Relaxed surfaces of CdMg4Te5 (P63/mmc)

Miller indices refer to the conventional cell with roughly a = 4.2 Å, c = 33.7 Å. A slab's termination, or an adsorbate's site, needn't be the most stable one. Unless it was free, the lattice is the bulk crystal's, which may come from another functional.

A (1 1 -2 20) slab (16 Cd, 64 Mg and 80 Te atoms), relaxed in r2SCAN+rVV10 with the first 80 atoms held:
160
Lattice="7.1777 0 0 0 53.3969 0 0 0 23.6541" pbc="T T F"
Te 5.981 9.988 9.84
Mg 0 12.649 9.83
Te 1.196 15.297 9.803
Te 1.196 36.686 9.84
Mg 0 39.347 9.83
Te 5.981 41.996 9.803
Mg 0 2.011 9.88
Te 1.196 4.67 9.867
Mg 0 7.329 9.854
Cd 0 18.019 9.867
Te 5.981 20.741 9.931
Mg 0 23.389 9.904
Te 1.196 26.05 9.894
Mg 0 28.709 9.88
Te 5.981 31.368 9.867
Mg 0 34.027 9.854
Cd 0 44.717 9.867
Te 1.196 47.439 9.931
Mg 0 50.087 9.904
Te 5.981 52.749 9.894
Te 2.393 8.38 11.147
Mg 3.589 11.041 11.136
Te 4.785 13.689 11.11
Te 4.785 35.078 11.147
Mg 3.589 37.739 11.136
Te 2.393 40.388 11.11
Mg 3.589 0.403 11.187
Te 4.785 3.062 11.174
Mg 3.589 5.721 11.161
Cd 3.589 16.411 11.174
Te 2.393 19.132 11.237
Mg 3.589 21.781 11.211
Te 4.785 24.442 11.2
Mg 3.589 27.101 11.187
Te 2.393 29.76 11.174
Mg 3.589 32.419 11.161
Cd 3.589 43.109 11.174
Te 4.785 45.831 11.237
Mg 3.589 48.479 11.211
Te 2.393 51.14 11.2
Mg 0 9.433 12.443
Te 1.196 12.081 12.417
Mg 0 36.131 12.443
Te 5.981 38.78 12.417
Te 1.196 1.454 12.48
Mg 0 4.113 12.467
Te 5.981 6.772 12.454
Cd 0 14.803 12.48
Te 5.981 17.524 12.544
Mg 0 20.173 12.518
Te 1.196 22.834 12.507
Mg 0 25.493 12.494
Te 5.981 28.152 12.48
Mg 0 30.811 12.467
Te 1.196 33.47 12.454
Cd 0 41.501 12.48
Te 1.196 44.223 12.544
Mg 0 46.871 12.518
Te 5.981 49.532 12.507
Mg 0 52.191 12.494
Mg 3.589 7.825 13.75
Te 4.785 10.473 13.723
Mg 3.589 34.523 13.75
Te 2.393 37.172 13.723
Mg 3.589 2.505 13.774
Te 2.393 5.164 13.76
Cd 3.589 13.195 13.787
Mg 3.589 18.565 13.824
Te 4.785 21.226 13.814
Mg 3.589 23.885 13.8
Te 2.393 26.544 13.787
Mg 3.589 29.203 13.774
Te 4.785 31.862 13.76
Cd 3.589 39.893 13.787
Mg 3.589 45.263 13.824
Te 2.393 47.924 13.814
Mg 3.589 50.583 13.8
Te 4.785 53.242 13.787
Te 2.393 15.916 13.851
Te 4.785 42.615 13.851
Te 0.918 18.651 6.927
Te 6.26 45.349 6.927
Te 6.172 2.571 7.014
Te 0.986 7.884 6.989
Te 6.178 13.242 6.983
Te 6.133 24.012 6.953
Te 1.006 29.269 7.014
Te 6.192 34.582 6.989
Te 1 39.94 6.983
Te 1.045 50.71 6.953
Mg 7.051 5.235 7.446
Mg 0.113 10.559 7.42
Mg 7.014 15.937 7.423
Cd 0.029 21.353 7.38
Mg 0.127 31.933 7.446
Mg 7.065 37.257 7.42
Mg 0.163 42.636 7.423
Cd 7.149 48.051 7.38
Mg 7.077 26.634 7.46
Mg 0.101 53.332 7.46
Te 4.649 6.239 8.428
Te 2.523 11.559 8.387
Mg 3.888 14.073 8.444
Te 4.601 16.93 8.364
Cd 3.216 19.477 8.428
Te 2.528 32.937 8.428
Te 4.654 38.257 8.387
Mg 3.29 40.771 8.444
Te 2.577 43.628 8.364
Cd 3.962 46.175 8.428
Te 2.512 0.928 8.458
Mg 3.911 3.419 8.502
Mg 3.25 8.731 8.472
Te 2.523 22.33 8.47
Mg 3.921 24.81 8.52
Te 4.666 27.626 8.458
Mg 3.266 30.118 8.502
Mg 3.927 35.429 8.472
Te 4.655 49.029 8.47
Mg 3.257 51.509 8.52
Mg 6.846 6.403 15.135
Mg 0.332 33.102 15.135
Mg 0.322 1.096 15.153
Te 6.101 3.588 15.196
Te 1.066 8.884 15.185
Cd 0.373 11.737 15.226
Mg 6.879 17.141 15.211
Mg 0.339 22.483 15.182
Te 6.117 24.975 15.226
Mg 6.855 27.794 15.153
Te 1.077 30.286 15.196
Te 6.112 35.582 15.185
Cd 6.805 38.436 15.226
Mg 0.299 43.84 15.211
Mg 6.839 49.181 15.182
Te 1.06 51.673 15.226
Te 6.165 14.284 15.29
Te 1.066 19.655 15.267
Te 1.012 40.982 15.29
Te 6.112 46.353 15.267
Mg 3.69 4.58 16.194
Mg 3.752 15.277 16.231
Mg 3.476 20.655 16.235
Mg 3.716 25.979 16.208
Mg 3.488 31.278 16.194
Mg 3.426 41.975 16.231
Mg 3.702 47.353 16.235
Mg 3.462 52.677 16.208
Cd 3.56 9.861 16.274
Cd 3.617 36.559 16.274
Te 2.583 1.945 16.64
Te 4.595 28.643 16.64
Te 4.634 7.202 16.702
Te 2.671 12.563 16.727
Te 4.588 17.972 16.671
Te 2.603 23.33 16.665
Te 2.544 33.9 16.702
Te 4.507 39.261 16.727
Te 2.589 44.671 16.671
Te 4.574 50.028 16.665

A (1 0 -1 10) slab (10 Cd, 40 Mg and 50 Te atoms), relaxed in r2SCAN+rVV10 with the first 22 atoms held:
100
Lattice="4.1441 0 0 0 49.2127 0 0 0 25.1409" pbc="T T F"
Te 0 10.984 10.584
Te 2.072 4.205 12.101
Te 2.072 23.923 12.136
Te 2.072 14.127 12.186
Te 2.072 33.845 12.221
Te 2.072 43.632 12.161
Mg 2.072 1.332 12.535
Mg 0 25.938 12.535
Cd 0 6.286 12.57
Mg 2.072 11.24 12.605
Mg 0 16.14 12.583
Mg 2.072 21.038 12.558
Cd 2.072 30.892 12.57
Mg 0 35.846 12.605
Mg 2.072 40.746 12.583
Mg 0 45.644 12.558
Te 2.072 27.939 12.92
Te 2.072 8.366 13.04
Te 2.072 18.153 12.98
Te 2.072 37.861 13.005
Te 2.072 47.657 12.955
Te 0 1.588 14.557
Te 2.072 9.38 6.918
Te 2.072 19.225 7.031
Te 2.072 29.045 6.98
Te 2.072 38.963 6.971
Te 2.072 48.697 7
Mg 0 30.891 7.547
Mg 0 1.348 7.581
Cd 0 11.294 7.569
Mg 0 21.084 7.622
Te 2.072 33.258 7.647
Mg 0 40.791 7.634
Te 2.072 3.638 7.683
Mg 2.072 6.518 7.737
Te 2.072 23.366 7.74
Cd 2.072 36.149 7.666
Te 2.072 13.591 7.768
Mg 2.072 16.463 7.8
Mg 2.072 26.239 7.765
Te 2.072 43.054 7.758
Mg 2.072 45.927 7.788
Te 0 6.82 9.563
Te 0 26.554 9.616
Te 0 16.728 9.674
Te 0 36.46 9.701
Te 0 46.228 9.653
Cd 2.072 9.042 9.836
Mg 0 3.923 9.857
Mg 0 13.809 9.939
Mg 2.072 18.865 9.936
Mg 0 23.635 9.915
Mg 2.072 28.688 9.903
Cd 0 33.507 9.857
Mg 2.072 38.552 9.892
Mg 0 43.318 9.933
Mg 2.072 48.368 9.904
Te 0 30.637 10.423
Te 0 1.094 10.46
Te 0 20.799 10.5
Te 0 40.491 10.509
Te 0 21.294 14.632
Te 0 40.986 14.64
Te 0 11.477 14.681
Te 0 31.147 14.717
Mg 2.072 13.416 15.237
Mg 0 18.467 15.207
Mg 2.072 23.232 15.249
Mg 2.072 33.096 15.238
Mg 0 38.15 15.226
Mg 2.072 42.919 15.205
Mg 0 47.976 15.202
Cd 2.072 3.529 15.305
Mg 0 8.648 15.284
Cd 0 28.278 15.284
Te 0 25.325 15.44
Te 0 15.557 15.488
Te 0 35.231 15.525
Te 0 45.056 15.467
Te 0 5.751 15.578
Mg 2.072 45.322 17.341
Mg 2.072 6.054 17.404
Mg 2.072 15.857 17.353
Te 2.072 18.731 17.383
Mg 2.072 35.545 17.376
Te 2.072 38.419 17.401
Te 2.072 48.194 17.372
Te 2.072 8.933 17.457
Mg 0 20.993 17.506
Cd 2.072 25.636 17.475
Te 2.072 28.527 17.494
Mg 0 40.7 17.519
Cd 0 1.278 17.572
Mg 0 11.224 17.56
Mg 0 30.893 17.594
Te 2.072 13.088 18.141
Te 2.072 42.559 18.11
Te 2.072 3.192 18.223
Te 2.072 22.822 18.17
Te 2.072 32.74 18.16

A (11-22) slab (10 Cd, 40 Mg and 50 Te atoms), relaxed in r2SCAN+rVV10 with the first 38 atoms held:
100
Lattice="7.1777 0 0 0 33.9273 0 0 0 24.6626" pbc="T T F"
Mg 0 9.503 10.478
Mg 3.589 26.467 10.478
Te 4.785 11.157 10.682
Te 5.981 28.121 10.682
Mg 0 12.815 10.886
Mg 3.589 29.778 10.886
Te 2.393 14.452 11.087
Te 1.196 31.416 11.087
Cd 0 16.204 11.303
Cd 3.589 33.168 11.303
Te 5.981 0.993 11.519
Te 4.785 17.957 11.519
Mg 3.589 2.63 11.72
Mg 0 19.594 11.72
Te 1.196 4.288 11.924
Te 2.393 21.252 11.924
Mg 3.589 5.942 12.128
Mg 0 22.906 12.128
Te 5.981 7.596 12.331
Te 4.785 24.56 12.331
Mg 3.589 9.25 12.535
Mg 0 26.214 12.535
Te 1.196 10.904 12.738
Te 2.393 27.868 12.738
Mg 3.589 12.562 12.942
Mg 0 29.525 12.942
Te 5.981 14.199 13.144
Te 4.785 31.162 13.144
Cd 3.589 15.951 13.36
Cd 0 32.915 13.36
Te 2.393 0.74 13.575
Te 1.196 17.704 13.575
Mg 0 2.377 13.777
Mg 3.589 19.341 13.777
Te 4.785 4.035 13.981
Te 5.981 20.998 13.981
Mg 0 5.689 14.184
Mg 3.589 22.652 14.184
Te 4.929 19.076 6.651
Te 5.932 1.949 6.818
Te 1.498 4.863 7.372
Te 2.187 21.881 7.369
Cd 6.252 16.922 7.547
Mg 0.111 20.079 7.75
Te 5.737 8.149 7.799
Mg 3.607 3.025 7.888
Te 4.982 25.033 7.88
Mg 3.662 6.348 8.295
Te 1.26 11.305 8.251
Mg 7.146 23.347 8.31
Te 2.171 28.258 8.265
Te 5.727 14.386 8.422
Cd 5.005 33.869 8.352
Te 4.779 31.194 8.613
Mg 3.532 9.634 8.672
Mg 7.17 26.628 8.658
Mg 3.327 12.885 9.009
Mg 0.128 30.047 8.969
Mg 0.134 2.838 9.14
Te 1.356 17.828 9.089
Mg 3.5 19.93 9.112
Te 2.358 1.076 9.418
Mg 7.161 6.234 9.54
Cd 3.819 16.275 9.451
Mg 3.634 23.199 9.78
Te 4.953 4.493 9.937
Te 5.917 21.373 9.886
Te 2.276 7.775 10.313
Te 1.291 24.748 10.328
Te 2.276 7.417 14.35
Te 1.291 24.371 14.334
Te 4.953 10.699 14.725
Te 5.917 27.747 14.777
Mg 3.634 25.921 14.883
Mg 7.161 8.958 15.123
Te 2.358 14.116 15.245
Cd 3.819 32.844 15.212
Mg 0.134 12.354 15.523
Mg 3.5 29.189 15.551
Te 1.356 31.292 15.574
Mg 3.327 2.307 15.654
Mg 0.128 19.072 15.694
Mg 3.532 5.558 15.991
Te 4.779 17.926 16.049
Mg 7.17 22.492 16.005
Te 5.727 0.806 16.241
Cd 5.005 15.25 16.311
Te 1.26 3.887 16.411
Mg 3.662 8.844 16.367
Te 2.171 20.861 16.398
Mg 7.146 25.772 16.353
Mg 3.607 12.167 16.775
Te 4.982 24.087 16.783
Te 5.737 7.043 16.864
Mg 0.111 29.04 16.913
Cd 6.252 32.197 17.116
Te 1.498 10.329 17.291
Te 2.187 27.239 17.293
Te 5.932 13.243 17.844
Te 4.929 30.043 18.012

A (0001) slab (4 Cd, 16 Mg and 20 Te atoms), relaxed in r2SCAN+rVV10 with the first 30 atoms held:
40
Lattice="4.1441 0 0 0 7.1777 0 0 0 48.0533" pbc="T T F"
Mg 0 0 12.176
Mg 2.072 3.589 12.176
Te 0 2.393 13.843
Te 2.072 5.981 13.843
Mg 0 0 15.509
Mg 2.072 3.589 15.509
Te 2.072 1.196 17.176
Te 0 4.785 17.176
Mg 0 0 18.846
Mg 2.072 3.589 18.846
Te 0 2.393 20.495
Te 2.072 5.981 20.495
Cd 0 0 22.261
Cd 2.072 3.589 22.261
Te 2.072 1.196 24.027
Te 0 4.785 24.027
Mg 0 0 25.676
Mg 2.072 3.589 25.676
Te 0 2.393 27.346
Te 2.072 5.981 27.346
Mg 0 0 29.013
Mg 2.072 3.589 29.013
Te 2.072 1.196 30.679
Te 0 4.785 30.679
Mg 0 0 32.346
Mg 2.072 3.589 32.346
Te 0 2.393 34.012
Te 2.072 5.981 34.012
Mg 0 0 35.682
Mg 2.072 3.589 35.682
Te 2.072 5.648 6.961
Mg 0 6.707 8.481
Mg 2.072 3.802 8.923
Te 2.072 1.231 10.186
Te 0 4.783 10.632
Te 2.072 1.187 37.195
Te 0 4.744 37.741
Cd 0 0.064 39.045
Cd 2.072 3.093 39.47
Te 0 1.939 41.04

A (10-10) slab (6 Cd, 24 Mg and 30 Te atoms), relaxed in r2SCAN+rVV10:
60
Lattice="4.1441 0 0 0 33.6733 0 0 0 23.9503" pbc="T T F"
Te 0 18.592 6.887
Te 0 31.918 6.887
Te 0 5.064 6.958
Te 0 11.772 6.958
Te 0 25.255 7.034
Mg 2.072 3.547 8.3
Mg 2.072 6.561 8.327
Mg 2.072 10.276 8.327
Mg 2.072 13.29 8.3
Cd 2.072 17.035 8.263
Cd 2.072 33.475 8.263
Mg 2.072 20.047 8.357
Mg 2.072 23.753 8.396
Mg 2.072 26.757 8.396
Mg 2.072 30.463 8.357
Te 0 1.711 9.353
Te 0 8.418 9.371
Te 0 15.125 9.353
Te 0 21.898 9.426
Te 0 28.612 9.426
Te 2.072 5.059 10.805
Te 2.072 11.778 10.805
Te 2.072 18.588 10.844
Te 2.072 31.922 10.844
Te 2.072 25.255 10.887
Mg 0 3.379 11.93
Mg 0 6.737 11.938
Mg 0 10.1 11.938
Mg 0 13.458 11.93
Cd 0 0 11.975
Cd 0 16.837 11.975
Mg 0 20.215 12.02
Mg 0 23.574 12.013
Mg 0 26.936 12.013
Mg 0 30.295 12.02
Te 2.072 1.752 13.106
Te 2.072 8.418 13.064
Te 2.072 15.085 13.106
Te 2.072 21.896 13.146
Te 2.072 28.614 13.146
Te 0 5.061 14.524
Te 0 11.775 14.524
Te 0 18.548 14.597
Te 0 25.255 14.579
Te 0 31.962 14.597
Mg 2.072 3.21 15.593
Mg 2.072 6.917 15.554
Mg 2.072 9.92 15.554
Mg 2.072 13.626 15.593
Mg 2.072 23.398 15.624
Mg 2.072 27.112 15.624
Cd 2.072 0.198 15.687
Cd 2.072 16.639 15.687
Mg 2.072 20.383 15.65
Mg 2.072 30.126 15.65
Te 0 8.418 16.916
Te 0 21.901 16.993
Te 0 28.609 16.993
Te 0 1.756 17.063
Te 0 15.081 17.063

A (21-30) slab (16 Cd, 64 Mg and 80 Te atoms), relaxed in r2SCAN+rVV10 with the first 70 atoms held:
160
Lattice="10.9642 0 0 0 33.6733 0 0 0 24.7796" pbc="T T F"
Cd 6.265 0 10.355
Mg 6.265 3.415 10.355
Mg 6.265 6.752 10.355
Mg 6.265 10.085 10.355
Mg 6.265 13.421 10.355
Cd 6.265 16.837 10.355
Mg 6.265 20.252 10.355
Mg 6.265 23.588 10.355
Mg 6.265 26.922 10.355
Mg 6.265 30.258 10.355
Te 8.615 1.766 10.807
Te 8.615 8.418 10.807
Te 8.615 15.071 10.807
Te 8.615 21.922 10.807
Te 8.615 28.588 10.807
Te 0 5.085 11.259
Te 0 11.751 11.259
Te 0 18.602 11.259
Te 0 25.255 11.259
Te 0 31.908 11.259
Cd 2.349 0 11.712
Mg 2.349 3.415 11.712
Mg 2.349 6.752 11.712
Mg 2.349 10.085 11.712
Mg 2.349 13.421 11.712
Cd 2.349 16.837 11.712
Mg 2.349 20.252 11.712
Mg 2.349 23.588 11.712
Mg 2.349 26.922 11.712
Mg 2.349 30.258 11.712
Te 4.699 1.766 12.164
Te 4.699 8.418 12.164
Te 4.699 15.071 12.164
Te 4.699 21.922 12.164
Te 4.699 28.588 12.164
Te 7.048 5.085 12.616
Te 7.048 11.751 12.616
Te 7.048 18.602 12.616
Te 7.048 25.255 12.616
Te 7.048 31.908 12.616
Cd 9.398 0 13.068
Mg 9.398 3.415 13.068
Mg 9.398 6.752 13.068
Mg 9.398 10.085 13.068
Mg 9.398 13.421 13.068
Cd 9.398 16.837 13.068
Mg 9.398 20.252 13.068
Mg 9.398 23.588 13.068
Mg 9.398 26.922 13.068
Mg 9.398 30.258 13.068
Te 0.783 1.766 13.52
Te 0.783 8.418 13.52
Te 0.783 15.071 13.52
Te 0.783 21.922 13.52
Te 0.783 28.588 13.52
Te 3.133 5.085 13.972
Te 3.133 11.751 13.972
Te 3.133 18.602 13.972
Te 3.133 25.255 13.972
Te 3.133 31.908 13.972
Cd 5.482 0 14.424
Mg 5.482 3.415 14.424
Mg 5.482 6.752 14.424
Mg 5.482 10.085 14.424
Mg 5.482 13.421 14.424
Cd 5.482 16.837 14.424
Mg 5.482 20.252 14.424
Mg 5.482 23.588 14.424
Mg 5.482 26.922 14.424
Mg 5.482 30.258 14.424
Te 1.527 18.412 6.378
Te 1.527 32.098 6.378
Te 0.963 5.088 6.947
Te 0.963 11.749 6.947
Te 1.02 25.255 6.92
Cd 3.367 0.098 7.59
Cd 3.367 16.738 7.59
Te 5.381 1.938 7.684
Te 5.381 14.898 7.684
Te 5.24 8.418 7.802
Mg 3.16 20.172 7.803
Te 5.324 21.929 7.818
Te 5.324 28.581 7.818
Mg 3.16 30.338 7.803
Mg 2.981 3.372 7.906
Mg 3.014 6.747 7.927
Mg 3.014 10.089 7.927
Mg 2.981 13.464 7.906
Mg 3.027 23.541 7.932
Mg 3.027 26.969 7.932
Te 7.978 18.397 8.155
Te 7.978 32.113 8.155
Te 7.81 5.084 8.349
Te 7.81 11.753 8.349
Cd 10.645 17.394 8.347
Te 7.865 25.255 8.343
Cd 10.645 33.116 8.347
Mg 10.182 23.764 8.937
Mg 10.182 26.746 8.937
Mg 10.057 3.48 9.015
Mg 10.127 6.531 8.965
Mg 10.127 10.305 8.965
Mg 10.057 13.356 9.015
Mg 9.848 20.116 9.201
Mg 9.848 30.394 9.201
Te 1.291 1.633 9.336
Te 1.291 15.204 9.336
Te 1.288 21.765 9.277
Te 1.288 28.745 9.277
Te 1.324 8.418 9.448
Te 3.969 18.546 9.932
Te 3.969 31.964 9.932
Te 3.911 5.064 10.007
Te 3.911 11.773 10.007
Te 3.905 25.255 9.984
Te 7.778 1.709 14.848
Te 7.842 8.418 14.795
Te 7.778 15.128 14.848
Te 7.836 21.9 14.773
Te 7.836 28.61 14.773
Te 10.424 25.255 15.332
Te 10.457 18.47 15.444
Te 10.457 32.04 15.444
Te 10.459 4.928 15.503
Te 10.459 11.909 15.503
Mg 1.9 3.279 15.578
Mg 1.9 13.557 15.578
Mg 1.566 6.927 15.843
Mg 1.566 9.909 15.843
Mg 1.69 20.317 15.764
Mg 1.621 23.368 15.815
Mg 1.621 27.142 15.815
Mg 1.69 30.193 15.764
Cd 1.102 0.557 16.432
Te 3.883 8.418 16.436
Cd 1.102 16.279 16.432
Te 3.937 21.92 16.431
Te 3.937 28.59 16.431
Te 3.769 1.561 16.624
Te 3.769 15.276 16.624
Mg 8.721 6.705 16.848
Mg 8.721 10.132 16.848
Mg 8.766 20.209 16.873
Mg 8.733 23.584 16.853
Mg 8.733 26.926 16.853
Mg 8.766 30.301 16.873
Mg 8.587 3.335 16.976
Te 6.424 5.092 16.961
Te 6.424 11.745 16.961
Mg 8.587 13.501 16.976
Te 6.507 25.255 16.978
Te 6.366 18.775 17.095
Te 6.366 31.735 17.095
Cd 8.381 16.935 17.189
Cd 8.381 33.575 17.189
Te 10.784 21.925 17.832
Te 10.784 28.585 17.832
Te 10.727 8.418 17.86
Te 10.22 1.575 18.402
Te 10.22 15.262 18.402

A (0001) slab (4 Cd, 16 Mg and 20 Te atoms), relaxed in r2SCAN+rVV10:
40
Lattice="4.1441 0 0 0 7.1777 0 0 0 48.0533" pbc="T T F"
Cd 1.02 0.172 7.44
Te 2.978 5.657 7.972
Te 0.211 2.489 8.483
Mg 2.218 3.542 10.084
Mg 3.935 0.145 10.224
Te 0.079 4.813 11.8
Te 2.004 1.182 11.951
Mg 2.11 3.621 13.566
Mg 4.089 7.147 13.629
Te 0.003 2.398 15.305
Te 2.053 5.96 15.333
Mg 4.123 0.004 17.044
Mg 2.073 3.569 17.034
Te 2.058 1.187 18.759
Te 4.138 4.778 18.76
Mg 2.065 3.586 20.481
Mg 4.13 7.162 20.487
Te 4.136 2.381 22.186
Te 2.06 5.974 22.196
Cd 2.065 3.576 23.994
Cd 4.132 7.173 24.003
Te 2.061 1.19 25.81
Te 4.136 4.775 25.8
Mg 2.067 3.586 27.509
Mg 4.132 7.163 27.515
Te 4.139 2.384 29.237
Te 2.059 5.971 29.236
Mg 4.124 0.002 30.962
Mg 2.074 3.568 30.952
Te 2.05 1.174 32.691
Te 0 4.789 32.663
Mg 2.108 3.603 34.366
Mg 4.087 7.128 34.431
Te 0.049 2.389 36.045
Te 1.975 5.936 36.196
Mg 2.263 3.427 37.772
Mg 3.98 0.031 37.912
Te 1.843 1.083 39.514
Te 3.222 5.093 40.022
Cd 1.036 3.401 40.557

A (1 0 -1 10) slab (16 Cd, 64 Mg and 80 Te atoms), relaxed in r2SCAN+rVV10 with the first 54 atoms held:
160
Lattice="4.1441 0 0 0 49.2127 0 0 0 32.5078" pbc="T T F"
Mg 2.072 11.24 12.605
Mg 0 35.846 12.605
Te 2.072 27.939 12.92
Te 2.072 8.366 13.04
Te 2.072 18.153 12.98
Te 2.072 37.861 13.005
Te 2.072 47.657 12.955
Te 0 1.588 14.557
Te 0 11.51 14.642
Te 0 21.306 14.592
Te 0 41.014 14.617
Te 0 31.228 14.677
Cd 2.072 3.669 15.026
Mg 2.072 13.523 15.038
Mg 0 18.421 15.014
Mg 2.072 23.321 14.991
Cd 0 28.275 15.026
Mg 0 38.129 15.038
Mg 2.072 43.027 15.014
Mg 0 47.927 14.991
Mg 0 8.623 15.061
Mg 2.072 33.229 15.061
Te 0 15.536 15.435
Te 0 25.322 15.375
Te 0 45.04 15.41
Te 0 5.749 15.495
Te 0 35.244 15.46
Te 2.072 18.689 17.047
Te 2.072 48.184 17.013
Te 2.072 8.893 17.097
Te 2.072 28.611 17.132
Te 2.072 38.397 17.072
Mg 0 20.704 17.447
Mg 2.072 45.31 17.447
Cd 0 1.051 17.482
Mg 2.072 6.006 17.517
Mg 0 10.906 17.494
Mg 2.072 15.804 17.469
Cd 2.072 25.658 17.482
Mg 0 30.612 17.517
Mg 2.072 35.512 17.494
Mg 0 40.41 17.469
Te 2.072 22.705 17.831
Te 2.072 12.918 17.891
Te 2.072 32.627 17.916
Te 2.072 42.423 17.866
Te 2.072 3.132 17.951
Te 0 16.071 19.503
Te 0 35.78 19.528
Te 0 45.566 19.468
Te 0 6.276 19.553
Te 0 25.994 19.588
Mg 2.072 18.086 19.902
Mg 0 42.693 19.902
Te 2.072 9.374 6.814
Te 2.072 29.037 6.915
Te 2.072 38.954 6.886
Te 2.072 19.216 6.969
Te 2.072 48.695 6.963
Mg 0 1.336 7.547
Cd 0 11.277 7.479
Mg 0 30.881 7.509
Te 2.072 3.649 7.614
Mg 0 21.056 7.574
Te 2.072 33.256 7.583
Cd 2.072 36.147 7.637
Mg 0 40.771 7.572
Mg 2.072 6.54 7.703
Te 2.072 13.595 7.657
Te 2.072 23.368 7.661
Mg 2.072 26.243 7.735
Te 2.072 43.053 7.681
Mg 2.072 16.46 7.757
Mg 2.072 45.927 7.765
Te 0 6.852 9.537
Te 0 16.733 9.645
Te 0 26.561 9.601
Te 0 46.231 9.638
Cd 2.072 9.089 9.742
Te 0 36.475 9.673
Mg 0 3.93 9.758
Mg 0 13.808 9.814
Mg 0 23.621 9.811
Mg 2.072 28.709 9.828
Cd 0 33.5 9.789
Mg 2.072 38.564 9.796
Mg 0 43.302 9.844
Mg 2.072 18.865 9.885
Mg 2.072 48.372 9.873
Te 0 1.096 10.431
Te 0 30.618 10.384
Te 0 11.002 10.488
Te 0 20.787 10.452
Te 0 40.474 10.451
Te 2.072 4.221 11.971
Te 2.072 14.094 12.045
Te 2.072 23.899 12.007
Te 2.072 43.59 12.036
Te 2.072 33.836 12.08
Mg 2.072 1.351 12.518
Mg 2.072 21.027 12.543
Mg 0 25.878 12.519
Mg 0 45.574 12.546
Cd 0 6.252 12.56
Mg 0 16.069 12.564
Cd 2.072 30.918 12.562
Mg 2.072 40.719 12.555
Cd 0 23.015 19.946
Mg 2.072 37.864 19.944
Cd 2.072 47.681 19.947
Mg 0 3.37 19.99
Mg 2.072 8.359 19.961
Mg 0 13.214 19.952
Mg 2.072 28.054 19.989
Mg 0 32.905 19.965
Te 0 20.097 20.427
Te 0 0.499 20.537
Te 0 10.343 20.471
Te 0 30.034 20.501
Te 0 39.838 20.463
Te 2.072 42.931 22.02
Te 2.072 3.625 22.077
Te 2.072 13.458 22.057
Te 2.072 23.315 22.124
Te 2.072 33.145 22.056
Mg 0 5.561 22.634
Mg 0 35.068 22.622
Mg 2.072 0.79 22.75
Mg 2.072 10.631 22.663
Mg 0 15.368 22.712
Cd 2.072 20.433 22.719
Mg 0 25.223 22.68
Mg 2.072 30.312 22.697
Mg 2.072 40.125 22.694
Te 2.072 17.458 22.835
Cd 0 44.844 22.766
Te 2.072 7.701 22.87
Te 2.072 27.372 22.907
Te 2.072 37.199 22.863
Te 2.072 47.081 22.971
Mg 0 8.006 24.743
Te 0 10.88 24.827
Mg 0 27.69 24.773
Te 0 30.565 24.846
Mg 0 37.473 24.751
Mg 0 47.393 24.805
Te 0 1.071 24.893
Mg 2.072 13.161 24.936
Cd 0 17.786 24.87
Te 0 20.677 24.925
Mg 2.072 32.877 24.934
Te 0 40.338 24.851
Mg 2.072 3.384 24.961
Mg 2.072 23.052 24.998
Cd 2.072 42.655 25.029
Te 0 5.238 25.545
Te 0 34.716 25.539
Te 0 14.978 25.622
Te 0 24.896 25.593
Te 0 44.559 25.694
